Relaxed point defects in ReRuAlSi2 (Cmcm)

Each is one defect in a periodic cell, named by the atoms that it adds and removes. Nearby atoms may have rearranged, and its site needn't be the most stable one. Unless it was free, the lattice is the bulk crystal's, which may come from another functional.

One interstitial H atom (Al8HRe8Ru8Si16), relaxed in r2SCAN with the lattice free:
41
Lattice="-2.1877 6.9228 4.3725 -2.1876 -6.9227 4.3724 8.7524 -0.0001 0.0009" pbc="T T T"
Si -0.01 -0.767 1.104
Si 4.366 -0.751 1.105
Si 2.19 0.669 1.109
Si 6.541 0.669 1.1
Ru -0.01 1.691 1.104
Al 6.553 -3.472 3.238
Re -0.018 -5.091 3.305
Re 4.373 -5.098 3.299
Al 2.179 -3.474 3.291
Ru -0.019 -1.866 3.309
Ru 4.374 -1.86 3.303
Si 2.179 -0.725 3.296
Si 6.552 -0.705 3.28
Si -0.01 0.694 3.307
Si 4.366 0.714 3.288
Re 2.171 1.825 3.283
Re 6.562 1.832 3.277
Al 4.365 3.448 3.291
Al -0.009 3.451 3.344
Ru 2.17 5.063 3.279
Ru 6.562 5.057 3.273
Ru 2.178 -5.097 5.477
H -2.203 -3.488 5.478
Al 0.042 -3.475 5.479
Al 4.314 -3.475 5.476
Re 2.178 -1.855 5.477
Re -2.198 -1.76 5.477
Si 0 -0.717 5.483
Si 4.356 -0.717 5.472
Si -2.198 0.728 5.477
Si 2.178 0.697 5.477
Ru -0.003 1.841 5.483
Ru 4.359 1.841 5.472
Al -2.198 3.446 5.477
Al 2.178 3.447 5.477
Re -0.006 5.059 5.483
Re 4.362 5.059 5.471
Si 4.366 0.694 7.648
Si -2.196 -0.705 7.675
Si 2.177 -0.725 7.659
Si -0.01 0.714 7.667
